Relaxed point defects in Ag2HgGeSe2S2 (C2)

Each is one defect in a periodic cell, named by the atoms that it adds and removes. Nearby atoms may have rearranged, and its site needn't be the most stable one. Unless it was free, the lattice is the bulk crystal's, which may come from another functional.

One S vacancy (Ag12Ge6Hg6S11Se12, charge +2), loosely relaxed in r2SCAN+rVV10:
47
Lattice="3.9668 -8.5301 5.2392 3.9668 8.5301 5.2392 -5.0442 0 10.3666" pbc="T T T"
S 0.473 -1.232 1.782
Ag 1.496 -2.522 3.572
Se -0.479 1.508 4.126
Ag 1.939 2.559 4.298
Hg 3.778 -6.31 4.99
Hg 3.885 5.333 5.279
Hg 3.948 -0.248 5.412
Se 1.694 -1.535 6.015
Se 1.733 4.151 6.22
Ag -0.07 0.523 6.493
S -1.954 -1.23 7.02
S 4.472 1.623 7.086
Ge 2.667 8.392 7.806
Ge 2.294 -2.688 7.944
Ge 2.693 2.702 7.894
S 1.059 1.336 8.547
S 0.838 -4.124 8.64
Ag -0.815 2.89 8.561
Ag -1.226 -2.694 8.864
Ag 5.568 0.295 8.865
Se -2.918 1.349 9.373
Se 3.604 -1.517 9.461
Se 3.598 4.152 9.545
Hg 1.406 -6.001 10.627
Hg 1.467 5.359 10.552
Hg 1.458 -0.272 10.723
Se -0.595 3.821 11.132
Se -0.656 -1.703 11.269
Se 5.651 1.263 11.347
Ag -2.569 0.188 11.628
Ag 3.762 -2.375 11.904
Ag 3.841 3.266 11.949
S 1.946 -4.088 12.343
S 2.063 1.545 12.404
Ge 0.206 2.629 13.035
Ge 0.193 8.374 12.966
Ge 0.153 -3 13.116
S -1.448 1.248 13.556
S 4.96 -1.374 13.812
S -1.607 -4.124 13.89
Ag 2.941 0.021 14.152
Se 0.962 4.035 14.804
Se 0.956 -1.617 14.893
Se 3.225 1.217 16.491
Ag 1.98 -2.69 16.992
Ag 1.468 3.106 17.239
S 2.422 -1.328 18.975

One S vacancy (Ag12Ge6Hg6S11Se12, charge -2), loosely relaxed in r2SCAN+rVV10:
47
Lattice="3.9668 -8.5301 5.2392 3.9668 8.5301 5.2392 -5.0442 0 10.3666" pbc="T T T"
S 0.428 -1.393 1.954
Ag 1.079 3.297 3.311
Ag 1.618 -2.655 3.782
Se -0.397 1.316 4.302
Hg 3.838 -0.19 5.142
Hg 3.876 5.543 5.124
Se 1.857 4.006 5.934
Se 1.943 -1.652 6.189
Ag -0.054 0.16 6.647
S -1.98 -1.448 6.955
S 4.499 1.5 7.155
Ge 2.72 2.69 7.77
Ge 2.67 8.448 7.784
Ge 3.153 -3.03 7.921
S 1.105 -4.071 8.492
S 0.934 1.54 8.463
Ag -0.824 -2.519 8.891
Ag -1.148 2.945 8.897
Ag 5.571 0.15 9.014
Se -2.83 0.929 9.458
Se 3.565 4.051 9.54
Se 3.495 -1.408 9.721
Hg 1.365 -5.851 10.321
Hg 1.405 5.342 10.307
Hg 1.333 -0.203 10.484
Se -0.732 4.096 11.247
Se 6.07 1.359 11.275
Se -0.752 -1.565 11.368
Ag 4.024 -2.695 11.939
Ag -2.715 0.233 12.034
Ag 4.045 2.968 11.995
S 1.946 -4.13 12.339
S 1.942 1.579 12.388
Ge 0.216 8.248 12.93
Ge 0.172 2.773 13.035
Ge 0.147 -3.016 13.052
S -1.516 -4.272 13.767
S 4.878 -1.252 13.765
S -1.638 1.671 13.753
Ag 2.771 0.133 14.236
Se 1.047 4.213 14.731
Se 0.937 -1.725 14.925
Hg -0.36 -5.602 16.194
Se 3.339 1.271 16.533
Ag 1.334 3.136 17.108
Ag 0.728 -3.224 17.151
S 2.315 -1.484 18.637

One S vacancy (Ag12Ge6Hg6S11Se12, charge +1, atomic moments summing to 0.7 μB), relaxed in r2SCAN+rVV10:
47
Lattice="3.9668 -8.5301 5.2392 3.9668 8.5301 5.2392 -5.0442 0 10.3666" pbc="T T T"
S 0.462 -1.259 1.821
Ag 1.489 -2.37 3.75
Se -0.516 1.5 4.17
Ag 1.907 2.517 4.344
Hg 3.674 -6.297 4.859
Hg 3.854 5.336 5.298
Hg 3.801 -0.358 5.414
Se 1.666 -1.581 6.192
Se 1.729 4.149 6.272
Ag -0.088 0.536 6.541
S -1.952 -1.236 7
S 4.476 1.573 7.083
Ge 2.752 -3.168 7.749
Ge 2.673 8.412 7.814
Ge 2.727 2.682 7.915
S 0.847 -4.051 8.632
S 1.059 1.365 8.575
Ag -0.85 2.899 8.56
Ag -1.128 -2.557 8.877
Ag 5.516 0.273 8.923
Se 3.611 -1.587 9.444
Se -2.967 1.374 9.401
Se 3.668 4.132 9.553
Hg 1.257 -5.846 10.435
Hg 1.511 5.325 10.514
Hg 1.582 -0.418 10.644
Se -0.61 3.853 11.145
Se -0.654 -1.632 11.314
Se 5.635 1.285 11.374
Ag -2.608 0.216 11.683
Ag 3.785 -2.357 11.892
Ag 3.823 3.273 12.009
S 1.938 -4.082 12.342
S 2.05 1.515 12.376
Ge 0.233 2.632 13.035
Ge 0.217 8.386 12.973
Ge 0.132 -3.021 13.106
S -1.44 1.273 13.589
S -1.679 -4.109 13.824
S 4.975 -1.375 13.822
Ag 2.928 0.032 14.144
Se 0.965 4.13 14.748
Se 0.906 -1.597 14.863
Se 3.225 1.217 16.499
Ag 2.023 -2.575 16.944
Ag 1.433 3.113 17.16
S 2.428 -1.311 18.97

One S vacancy (Ag12Ge6Hg6S11Se12, charge -1, atomic moments summing to 0.7 μB), loosely relaxed in r2SCAN+rVV10:
47
Lattice="3.9668 -8.5301 5.2392 3.9668 8.5301 5.2392 -5.0442 0 10.3666" pbc="T T T"
S 0.447 -1.398 1.946
Ag 1.072 3.266 3.287
Ag 1.595 -2.705 3.764
Se -0.36 1.286 4.314
Hg 3.874 5.548 5.126
Hg 3.856 -0.142 5.17
Se 1.834 4.022 5.937
Se 1.986 -1.695 6.174
Ag -0.006 0.12 6.645
S -1.999 -1.378 7.043
S 4.49 1.551 7.162
Ge 2.696 2.724 7.779
Ge 2.695 8.437 7.795
Ge 3.159 -3.07 7.871
S 1.182 -4.136 8.483
S 0.956 1.496 8.467
Ag -0.786 -2.627 8.827
Ag -1.045 2.946 8.888
Ag 5.588 0.187 8.97
Se -2.897 1.075 9.525
Se 3.49 4.099 9.568
Se 3.56 -1.457 9.65
Hg 1.438 -5.871 10.394
Hg 1.353 5.444 10.37
Hg 1.378 -0.269 10.463
Se -0.709 -1.641 11.321
Se 6.039 1.353 11.276
Se -0.779 4.107 11.257
Ag 4.038 -2.648 11.934
Ag -2.619 0.139 12.011
Ag 3.986 2.981 11.991
S 1.987 -4.117 12.366
S 1.885 1.562 12.362
Ge 0.128 2.77 13.039
Ge 0.179 8.322 12.989
Ge 0.177 -3.018 13.071
S -1.696 1.677 13.739
S -1.495 -4.278 13.785
S 4.872 -1.212 13.768
Ag 2.767 0.181 14.235
Se 1.035 4.201 14.724
Se 0.941 -1.699 14.932
Hg -0.581 -5.627 16.154
Se 3.344 1.304 16.541
Ag 0.708 -3.292 17.095
Ag 1.343 3.157 17.113
S 2.317 -1.462 18.639

One Se vacancy (Ag12Ge6Hg6S12Se11, charge +2), loosely relaxed in r2SCAN+rVV10:
47
Lattice="3.9668 -8.5301 5.2392 3.9668 8.5301 5.2392 -5.0442 0 10.3666" pbc="T T T"
S 0.546 -1.237 1.723
Ag 1.568 -2.668 3.442
Ag 1.711 3.235 3.794
Hg 3.875 -0.305 5.341
Se 1.822 -1.772 6.036
Se 1.815 4.168 6.18
S -2.031 -1.311 6.924
S 4.486 1.58 7.047
S 4.376 -4.367 7.206
Ag 0.115 -0.202 7.271
Ge 2.744 2.698 7.836
Ge 2.697 -3.06 7.869
S 0.949 -4.251 8.595
S 0.974 1.613 8.615
Ag -0.991 -2.625 8.764
Ag 5.628 0.391 8.862
Ag -0.943 3.191 8.878
Se -2.873 1.329 9.336
Se 3.599 -1.502 9.455
Se 3.682 4.107 9.539
Hg 1.393 -0.385 10.389
Hg 1.507 5.044 10.59
Hg 0.899 -5.476 10.928
Se -0.726 -1.639 11.269
Se 5.712 1.334 11.321
Se -0.752 4.064 11.355
Ag -2.501 0.361 11.708
Ag 4.088 -2.219 11.895
Ag 3.71 3.172 12.003
S 1.886 1.477 12.26
S 2.079 -3.862 12.394
Ge 6.428 -0.574 12.448
Ge 0.138 2.611 13.045
Ge 0.189 8.358 12.953
Ge 0.195 -2.837 13.124
S -1.484 -4.166 13.736
S -1.638 1.453 13.737
Ag 2.95 0.014 13.91
S 5.072 -1.278 13.987
Se 1.089 4.065 14.703
Se 1.018 -1.557 14.924
Hg -1.057 -6.094 15.533
Hg -1.064 5.253 15.514
Se 3.26 1.134 16.381
Ag 1.479 3.092 17.115
Ag 1.228 -2.776 17.316
S 2.405 -1.316 18.955

One Se vacancy (Ag12Ge6Hg6S12Se11, charge -2), loosely relaxed in r2SCAN+rVV10:
47
Lattice="3.9668 -8.5301 5.2392 3.9668 8.5301 5.2392 -5.0442 0 10.3666" pbc="T T T"
S 0.409 -1.216 1.877
Ge -1.305 0.075 2.797
Ag 1.412 -2.592 3.616
Ag 1.442 3.191 3.832
Hg 3.779 -6.112 5.126
Hg 3.869 -0.259 5.266
Hg 4.032 5.51 5.353
Se 1.752 -1.616 6.069
Se 1.837 4.222 6.177
Ag -0.071 0.144 7.008
S 4.446 1.618 7.043
S 4.348 -4.286 7.125
S -2.028 -1.392 7.061
Ge 2.623 -3.028 7.834
Ge 2.705 2.761 7.857
S 1.048 -4.274 8.694
S 1.017 1.568 8.68
Ag -0.942 -2.762 8.816
Ag 5.576 0.282 8.778
Ag -1.047 3.061 8.783
Se 3.602 -1.542 9.439
Se -2.978 1.242 9.485
Se 3.526 4.124 9.631
Hg 1.297 5.502 10.224
Hg 3.02 -6.525 10.323
Hg 1.539 -0.341 10.579
Se -0.699 -1.579 11.245
Se 5.64 1.164 11.249
Se -0.722 4.074 11.244
Ag 3.597 -2.596 11.844
Ag -2.615 0.217 11.892
Ag 3.931 3.093 12.053
S 1.763 -4.213 12.256
S 1.902 1.537 12.404
Ge 0.18 8.413 12.905
Ge 0.123 -2.987 13.024
Ge 0.118 2.722 13.026
S 4.801 -1.355 13.6
S -1.666 -4.148 13.716
S -1.691 1.581 13.721
Ag 2.933 0.229 14.28
Se 0.947 -1.56 14.777
Se 0.995 4.093 14.763
Se 3.682 1.404 16.442
Ag 1.248 -2.726 17.15
Ag 1.615 2.885 17.07
S 2.419 -1.343 18.865

One Se vacancy (Ag12Ge6Hg6S12Se11, charge +1, atomic moments summing to 0.7 μB), loosely relaxed in r2SCAN+rVV10:
47
Lattice="3.9668 -8.5301 5.2392 3.9668 8.5301 5.2392 -5.0442 0 10.3666" pbc="T T T"
S 0.625 -1.231 1.831
Ag 1.584 -2.763 3.476
Ag 1.765 3.325 3.792
Hg 3.868 -0.304 5.314
Se 1.819 -1.784 6.029
Se 1.913 4.214 6.177
S -2.052 -1.365 6.965
S 4.483 1.523 7.086
S 4.395 -4.322 7.199
Ag 0.075 -0.214 7.231
Ge 2.744 2.692 7.82
Ge 2.714 -3.038 7.877
S 0.937 -4.217 8.579
S 0.962 1.592 8.563
Ag -0.982 -2.569 8.851
Ag -0.87 3.252 8.893
Ag 5.623 0.495 9.018
Se -2.817 1.353 9.292
Se 3.597 -1.492 9.473
Se 3.603 4.109 9.538
Hg 1.347 5.238 10.279
Hg 1.383 -0.405 10.388
Hg 0.846 -5.541 10.82
Se -0.751 -1.592 11.327
Se -0.745 4.117 11.363
Se 5.788 1.387 11.469
Ag -2.582 0.444 11.711
Ag 3.924 -2.31 11.963
Ag 3.733 3.192 11.971
Ge 6.312 -0.892 12.102
S 1.891 1.505 12.214
S 2.012 -3.95 12.366
Ge 0.164 2.647 13.025
Ge 0.192 8.346 12.97
Ge 0.164 -2.884 13.125
S -1.619 1.494 13.724
S -1.471 -4.243 13.754
Ag 2.905 -0.031 13.821
S 5.079 -1.173 13.987
Se 1.15 4.031 14.71
Se 1.007 -1.593 14.914
Hg -1.015 -6.221 15.591
Hg -0.828 5.359 15.71
Se 3.242 1.056 16.359
Ag 1.485 3.01 17.131
Ag 1.243 -2.706 17.38
S 2.412 -1.281 19.03

One Se vacancy (Ag12Ge6Hg6S12Se11, charge -1, atomic moments summing to 0.7 μB), loosely relaxed in r2SCAN+rVV10:
47
Lattice="3.9668 -8.5301 5.2392 3.9668 8.5301 5.2392 -5.0442 0 10.3666" pbc="T T T"
S 0.432 -1.176 1.926
Ag 1.458 -2.593 3.623
Ag 1.343 3.11 3.885
Hg 3.848 -6.056 5.158
Hg 3.878 -0.259 5.254
Hg 3.957 5.52 5.346
Se 1.763 -1.618 6.081
Se 1.802 4.198 6.178
Ag -0.075 0.173 6.953
S 4.465 1.628 7.039
S -2.005 -1.37 7.066
S 4.359 -4.275 7.17
Ge 2.62 -3.019 7.856
Ge 2.723 2.759 7.858
S 0.997 1.583 8.625
S 1.052 -4.285 8.705
Ag 5.563 0.253 8.749
Ag -0.939 -2.767 8.825
Ag -1.049 3.088 8.775
Se 3.581 -1.524 9.469
Se -2.954 1.252 9.493
Se 3.557 4.12 9.627
Hg 2.782 -6.742 10.117
Hg 1.352 5.452 10.308
Hg 1.5 -0.301 10.56
Se 5.673 1.204 11.233
Se -0.719 4.079 11.246
Se -0.701 -1.589 11.25
Ag 3.635 -2.588 11.872
Ag -2.56 0.236 11.893
Ag 3.909 3.094 12.072
S 1.791 -4.205 12.228
S 1.889 1.545 12.413
Ge 0.195 8.425 12.92
Ge 0.149 -2.99 13.019
Ge 0.111 2.743 13.048
Ge 6.564 0.01 13.155
S -1.641 -4.151 13.71
S 4.817 -1.363 13.66
S -1.697 1.601 13.747
Ag 2.925 0.23 14.287
Se 0.961 -1.566 14.779
Se 0.974 4.14 14.788
Se 3.726 1.417 16.436
Ag 1.262 -2.729 17.149
Ag 1.644 2.903 17.054
S 2.427 -1.331 18.868

One Ag vacancy (Ag11Ge6Hg6S12Se12, charge -1), loosely relaxed in r2SCAN+rVV10:
47
Lattice="3.9668 -8.5301 5.2392 3.9668 8.5301 5.2392 -5.0442 0 10.3666" pbc="T T T"
S 0.602 -1.171 1.844
Ag 1.575 -2.587 3.589
Ag 1.656 3.021 3.679
Se -0.402 1.272 4.295
Hg 4.014 5.476 5.381
Se 1.851 -1.612 6.051
Se 1.852 4.082 6.077
Ag -0.049 0.246 6.693
S -1.996 -1.34 7.086
S 4.432 1.48 7.092
S 4.437 -4.209 7.154
Ge 2.699 -2.986 7.819
Ge 2.691 2.671 7.818
Ge 2.729 8.355 7.806
S 0.918 -4.121 8.547
S 0.918 1.544 8.557
Ag 5.531 0.25 8.948
Ag -0.936 -2.464 9.047
Ag -1.25 2.914 8.962
Se 3.511 -1.531 9.543
Se 3.625 4.096 9.5
Se -2.878 0.967 9.694
Hg 1.439 -5.994 10.419
Hg 1.317 -0.347 10.445
Hg 1.511 5.361 10.452
Se -0.631 4.088 11.267
Se 5.8 1.269 11.354
Se -0.806 -1.511 11.453
Ag 3.882 -2.606 11.908
Ag 3.879 3.126 11.936
S 1.938 -4.179 12.33
S 1.963 1.535 12.314
Ge 0.167 -3.01 13.025
Ge 0.168 2.665 13.034
Ge 0.202 8.363 13.041
S -1.602 1.411 13.444
S -1.544 -4.24 13.769
S 4.946 -1.36 13.769
Ag 3.001 0.221 14.132
Se 1.039 4.135 14.726
Se 1.048 -1.602 14.753
Hg -1.147 -0.22 15.416
Hg -0.972 -6.1 15.619
Se 3.286 1.249 16.562
Ag 1.352 -2.682 17.12
Ag 1.31 3.101 17.134
S 2.39 -1.359 18.921

One Hg vacancy (Ag12Ge6Hg5S12Se12, charge -2), relaxed in r2SCAN+rVV10:
47
Lattice="3.9668 -8.5301 5.2392 3.9668 8.5301 5.2392 -5.0442 0 10.3666" pbc="T T T"
S 0.516 -1.368 1.969
Ag 1.515 3.143 3.596
Ag 1.671 -2.711 3.698
Se -0.393 1.245 4.315
Hg 3.964 -0.343 5.254
Hg 3.964 5.466 5.251
Se 1.811 -1.586 6.12
Se 1.844 4.067 6.075
Ag -0.111 0.276 6.724
S 4.332 -4.251 6.997
S -2.036 -1.338 7.061
S 4.486 1.509 7.14
Ge 2.735 -3.017 7.828
Ge 2.719 2.687 7.831
Ge 2.687 8.401 7.774
S 0.932 -4.141 8.548
S 0.948 1.54 8.557
Ag -0.998 -2.57 8.931
Ag -1.189 2.886 8.884
Ag 5.589 0.327 9.042
Se 3.593 -1.533 9.517
Se -3.239 1.371 9.508
Se 3.585 4.069 9.58
Hg 1.444 -5.987 10.435
Hg 1.448 -0.326 10.435
Hg 1.448 5.347 10.434
Se -0.709 -1.537 11.321
Se 6.128 1.364 11.322
Se -0.695 4.06 11.259
Ag -2.69 0.338 11.785
Ag 3.899 -2.57 11.903
Ag 4.092 2.883 11.948
S 1.957 -4.129 12.297
S 1.947 1.551 12.286
Ge 0.149 -3.008 13.021
Ge 0.166 2.687 13.016
Ge 0.198 8.396 13.067
S -1.592 1.498 13.704
S -1.442 -4.253 13.842
S 4.935 -1.349 13.782
Ag 3.011 0.264 14.1
Se 1.071 -1.57 14.723
Se 1.039 4.081 14.761
Se 3.279 1.229 16.517
Ag 1.229 -2.717 17.136
Ag 1.396 3.142 17.229
S 2.379 -1.381 18.875

One Hg vacancy (Ag12Ge6Hg5S12Se12, charge -1, atomic moments summing to 0.8 μB), relaxed in r2SCAN+rVV10:
47
Lattice="3.9668 -8.5301 5.2392 3.9668 8.5301 5.2392 -5.0442 0 10.3666" pbc="T T T"
S 0.504 -1.345 1.971
Ag 1.664 -2.791 3.6
Ag 1.489 3.157 3.572
Se -0.401 1.288 4.322
Hg 3.965 -0.259 5.254
Hg 3.972 5.459 5.251
Se 1.816 -1.592 6.033
Se 1.847 4.072 6.059
Ag -0.067 0.234 6.706
S 4.307 -4.274 6.956
S -2.029 -1.31 7.077
S 4.492 1.531 7.162
Ge 2.721 -2.997 7.771
Ge 2.707 2.702 7.828
Ge 2.686 8.439 7.79
S 0.933 -4.158 8.486
S 0.938 1.543 8.542
Ag -0.99 -2.611 8.898
Ag -1.204 2.862 8.933
Ag 5.544 0.256 9.039
Se 3.573 -1.576 9.523
Se -3.247 1.355 9.553
Se 3.562 4.091 9.578
Hg 1.446 -5.916 10.439
Hg 1.445 -0.295 10.426
Hg 1.448 5.416 10.434
Se -0.69 -1.578 11.309
Se 6.143 1.358 11.28
Se -0.674 4.086 11.262
Ag -2.642 0.265 11.798
Ag 3.902 -2.607 11.929
Ag 4.099 2.853 11.901
S 1.951 1.547 12.299
S 1.96 -4.138 12.357
Ge 0.176 2.701 13.016
Ge 0.164 -2.987 13.072
Ge 0.199 8.433 13.052
S -1.599 1.523 13.687
S 4.927 -1.317 13.764
S -1.418 -4.273 13.875
Ag 2.964 0.223 14.122
Se 1.066 -1.582 14.813
Se 1.046 4.082 14.772
Se 3.288 1.272 16.514
Ag 1.228 -2.797 17.245
Ag 1.411 3.158 17.251
S 2.39 -1.357 18.875

One Ge vacancy (Ag12Ge5Hg6S12Se12, charge -4), loosely relaxed in r2SCAN+rVV10:
47
Lattice="3.9668 -8.5301 5.2392 3.9668 8.5301 5.2392 -5.0442 0 10.3666" pbc="T T T"
S 0.46 -1.341 1.867
Ag 1.606 3.101 3.645
Ag 1.586 -2.392 3.787
Se -0.522 1.345 4.324
Hg 3.814 5.37 5.183
Hg 3.747 -0.544 5.308
Se 1.752 4.063 6.141
Se 1.829 -1.877 6.268
Ag 0.201 0.117 6.512
S -1.982 -1.287 7.082
S 4.455 1.481 7.126
S 4.397 -4.07 7.271
Ge 2.698 2.65 7.83
Ge 2.705 8.442 7.831
S 1.012 -4.08 8.392
S 0.948 1.47 8.523
Ag -0.945 3.115 8.825
Ag -0.927 -2.677 8.856
Ag 5.215 0.126 9.126
Se 3.567 -1.859 9.374
Se -2.863 1.223 9.472
Se 3.648 4.081 9.504
Hg 1.069 -5.791 10.069
Hg 1.666 -0.534 10.386
Hg 1.588 5.366 10.493
Se -0.67 -1.574 11.282
Se 5.94 1.336 11.325
Se -0.625 4.12 11.269
Ag 3.848 -2.381 11.85
Ag -2.608 0.217 11.917
Ag 3.836 3.101 11.98
S 1.929 -4.137 12.273
S 1.899 1.492 12.257
Ge 0.183 -2.985 13.013
Ge 0.181 2.68 13.015
Ge 0.179 8.352 13.014
S -1.551 -4.152 13.75
S 4.956 -1.347 13.79
S -1.526 1.475 13.766
Ag 2.992 0.224 14.092
Se 1.033 -1.558 14.734
Se 0.983 4.131 14.752
Hg -0.699 -5.8 15.977
Se 3.226 1.213 16.546
Ag 1.295 -2.672 17.151
Ag 1.322 3.111 17.188
S 2.344 -1.291 18.941

One Ge vacancy (Ag12Ge5Hg6S12Se12, charge -3, atomic moments summing to 0.7 μB), loosely relaxed in r2SCAN+rVV10:
47
Lattice="3.9668 -8.5301 5.2392 3.9668 8.5301 5.2392 -5.0442 0 10.3666" pbc="T T T"
S 0.482 -1.351 1.89
Ag 1.553 3.063 3.629
Ag 1.568 -2.396 3.849
Se -0.493 1.297 4.333
Hg 3.783 -0.484 5.244
Hg 3.862 5.401 5.19
Se 1.777 4.074 6.101
Se 1.909 -1.839 6.298
Ag 0.182 0.094 6.555
S -1.992 -1.295 7.099
S 4.452 1.464 7.159
S 4.368 -4.06 7.274
Ge 2.702 2.677 7.826
Ge 2.706 8.412 7.829
S 1.035 -4.066 8.375
S 0.954 1.474 8.512
Ag -0.951 3.079 8.782
Ag -0.936 -2.732 8.853
Ag 5.201 0.07 9.128
Se 3.458 -1.853 9.33
Se -2.895 1.255 9.479
Se 3.626 4.091 9.536
Hg 1.157 -5.752 10.105
Hg 1.642 -0.47 10.447
Hg 1.541 5.389 10.483
Se -0.641 4.089 11.249
Se -0.682 -1.576 11.27
Se 5.922 1.298 11.321
Ag 3.883 -2.372 11.772
Ag -2.614 0.229 11.892
Ag 3.879 3.07 11.989
S 1.948 -4.104 12.272
S 1.916 1.499 12.287
Ge 0.183 -2.964 13.01
Ge 0.181 2.689 13.016
Ge 0.179 8.376 13.011
S -1.565 -4.13 13.739
S -1.538 1.483 13.747
S 4.938 -1.359 13.764
Ag 2.992 0.223 14.126
Se 1.048 -1.575 14.753
Se 1 4.103 14.773
Hg -0.77 -5.764 15.924
Se 3.272 1.256 16.534
Ag 1.307 -2.734 17.173
Ag 1.315 3.066 17.224
S 2.35 -1.29 18.923

One interstitial S atom (Ag12Ge6Hg6S13Se12, charge -2), relaxed in r2SCAN+rVV10:
49
Lattice="3.9668 -8.5301 5.2392 3.9668 8.5301 5.2392 -5.0442 0 10.3666" pbc="T T T"
S 0.605 -1.141 1.812
Ge -1.185 -0.039 2.55
Ag 1.683 3.161 3.61
Ag 1.667 -2.355 3.698
Se -0.302 1.387 4.28
Se 1.88 4.154 6.109
Se 1.844 -1.481 6.182
Ag 0.132 0.747 6.793
S 4.242 -4.245 7.042
S -1.498 -1.093 6.996
S 4.532 1.512 7.164
Ge 2.598 -3.018 7.849
Ge 2.837 2.786 7.814
S 0.823 -4.111 8.62
Ag -1.119 2.947 8.711
S 1.122 1.761 8.763
Ag -1.053 -2.422 9.003
Ag 5.383 0.549 9.228
Se -2.949 0.93 9.151
Se 3.545 -1.578 9.54
Se 3.847 4.169 9.504
Hg 1.414 -6.126 10.353
Hg 1.452 -0.367 10.5
Hg 1.82 5.362 10.518
Se -0.778 -1.442 11.391
Se -1.467 3.095 11.359
Se 5.832 1.557 11.508
S -0.28 5.93 11.547
Ag -2.653 0.682 11.906
Ag 3.852 -2.517 12.013
Ag 3.623 3.287 11.991
S 1.902 -4.153 12.174
S 1.876 1.526 12.364
Ge 0.216 7.919 12.546
Ge 0.145 -3.01 12.948
Ge -0.018 2.499 13.101
S -1.624 -4.184 13.605
S 5.089 -1.278 13.747
Ag 2.889 -0.029 14.008
S -1.521 1.29 14.198
Se 0.92 4.177 14.577
Se 1.166 -1.943 14.797
Hg -1 -6.285 15.264
Hg -1.157 5.589 15.462
Hg -0.841 -0.658 15.772
Se 3.256 1.163 16.35
Ag 1.407 3.088 16.902
Ag 1.122 -2.767 17.661
S 2.176 -1.082 19.059

One interstitial S atom (Ag12Ge6Hg6S13Se12, charge -1, atomic moments summing to 0.7 μB), loosely relaxed in r2SCAN+rVV10:
49
Lattice="3.9668 -8.5301 5.2392 3.9668 8.5301 5.2392 -5.0442 0 10.3666" pbc="T T T"
S 0.662 -1.075 1.807
Ge -1.183 -0.03 2.526
Ag 1.653 -2.339 3.677
Ag 1.6 3.216 3.712
Se -0.342 1.385 4.287
Hg 3.951 5.555 5.249
Hg 4.011 -0.638 5.339
Se 1.726 -1.545 6.202
Se 1.873 4.197 6.164
Ag 0.108 0.73 6.773
S 4.229 -4.257 7.069
S -1.568 -1.09 7.127
S 4.486 1.482 7.065
Ge 2.829 2.761 7.813
Ge 2.585 -3.029 7.875
S 0.814 -4.143 8.636
Ag -1.106 2.939 8.646
S 1.107 1.74 8.76
Ag -0.997 -2.426 9.088
Ag 5.481 0.508 9.079
Se -3.034 1.076 9.19
Se 3.568 -1.56 9.515
Se 3.949 4.077 9.488
Hg 1.385 -6.126 10.396
Hg 1.466 -0.374 10.492
Hg 2.018 5.391 10.524
Se -0.752 -1.41 11.433
Se 5.757 1.469 11.44
Se -1.387 3.231 11.358
S -0.201 5.84 11.366
Ag -2.596 0.82 11.744
Ag 3.841 -2.438 12.009
Ag 3.638 3.244 11.997
S 1.912 -4.099 12.175
S 1.867 1.513 12.401
Ge 0.154 7.81 12.558
Ge 0.161 -2.989 12.984
Ge 0.014 2.529 13.149
S -1.629 -4.152 13.598
S 5.134 -1.298 13.761
Ag 2.936 -0.049 14.029
S -1.64 1.318 14.041
Se 0.945 4.174 14.622
Se 1.07 -1.838 14.851
Hg -1.098 -6.168 15.317
Se 3.262 1.102 16.417
Ag 1.407 3.05 16.952
Ag 1.246 -2.919 17.565
S 2.228 -1.216 19.04

One interstitial Ag atom (Ag13Ge6Hg6S12Se12, charge +1), loosely relaxed in r2SCAN+rVV10:
49
Lattice="3.9668 -8.5301 5.2392 3.9668 8.5301 5.2392 -5.0442 0 10.3666" pbc="T T T"
S 0.525 -1.295 1.921
Ag 1.63 3.001 3.567
Ag 1.436 -2.599 3.79
Se -0.496 1.39 4.2
Hg 3.921 -5.875 5.33
Hg 4.108 5.254 5.457
Se 1.892 3.988 6.054
Se 1.871 -1.561 6.159
Ag 0.026 0.405 6.523
S -2.037 -1.032 7.04
S 4.576 1.511 7.068
S 4.48 -4.069 7.167
Ge 2.765 2.566 7.785
Ge 2.69 8.39 7.78
Ge 2.665 -2.994 7.898
S 0.837 -4.118 8.489
S 0.992 1.451 8.537
Ag -0.831 3.184 8.596
Ag -0.907 -2.321 8.82
Ag 5.418 -0.007 8.804
Se 3.541 4.028 9.516
Se -2.872 1.531 9.554
Se 3.526 -1.661 9.687
Hg 1.157 4.979 9.809
Hg 1.24 -6.039 10.285
Hg 1.369 -0.423 10.506
Se 5.821 1.182 11.21
Se -0.822 -1.573 11.339
Se -0.985 3.761 11.284
Ag -2.703 0.425 11.882
Ag 3.994 2.979 11.901
S 1.82 -4.155 12.141
Ag 3.961 -2.831 12.129
Ag 0.186 5.789 12.224
S 1.945 1.491 12.251
Ge 0.133 -2.991 13.017
Ge 0.15 2.526 13.031
Ge 0.215 -8.404 13.119
S -1.628 -4.122 13.767
S 4.872 -1.237 13.791
S -1.528 1.357 13.862
Ag 2.985 0.404 14.2
Se 1.112 4.13 14.565
Se 1.184 -1.651 14.704
Hg -0.932 -0.507 15.726
Se 3.12 1.367 16.615
Ag 1.25 3.364 17.057
Ag 1.266 -2.313 17.266
S 2.566 -1.261 19.123

One interstitial Hg atom (Ag12Ge6Hg7S12Se12, charge +2), loosely relaxed in r2SCAN+rVV10:
49
Lattice="3.9668 -8.5301 5.2392 3.9668 8.5301 5.2392 -5.0442 0 10.3666" pbc="T T T"
S 0.482 -1.464 2.008
Ag 1.646 3.311 3.884
Ag 1.201 -2.734 3.987
Se -0.409 1.289 4.203
Hg 3.994 -0.326 5.286
Hg 3.994 5.22 5.337
Se 1.856 -1.525 6.181
Se 1.788 4.214 6.296
Hg 3.134 -5.82 6.545
Ag -0.157 0.263 6.598
S -1.979 -1.475 6.898
S 4.505 1.622 7.035
S 4.472 -3.979 7.283
Ge 2.709 2.655 7.851
Ge 2.655 -2.81 8.013
Ge 2.649 8.14 7.978
S 0.92 1.483 8.459
Ag 5.579 0.071 8.551
S 0.976 -4.121 8.665
Ag -1.153 2.906 8.71
Ag -0.876 -2.436 8.861
Se -2.728 0.775 9.569
Se 3.572 -1.415 9.672
Se 3.57 3.804 9.756
Hg 1.41 -6.167 10.474
Hg 1.437 -0.062 10.477
Hg 1.407 5.058 10.47
Se -0.758 3.819 11.204
Se -0.697 -1.433 11.257
Se 5.661 0.744 11.293
Ag 3.752 -2.455 12.054
S 1.892 -4.135 12.24
Ag -2.698 0.155 12.238
Ag 4.122 2.824 12.218
S 1.956 1.519 12.451
Ge 0.233 -2.812 12.921
Ge 0.232 8.117 12.951
Ge 0.153 2.662 13.084
S -1.595 -3.952 13.679
S -1.623 1.582 13.88
S 4.857 -1.466 14.002
Ag 3.083 0.31 14.284
Hg -0.264 -5.82 14.368
Se 1.1 4.215 14.635
Se 1.075 -1.516 14.725
Se 3.24 1.247 16.731
Ag 1.595 -2.688 16.976
Ag 1.259 3.352 17.064
S 2.427 -1.496 18.964
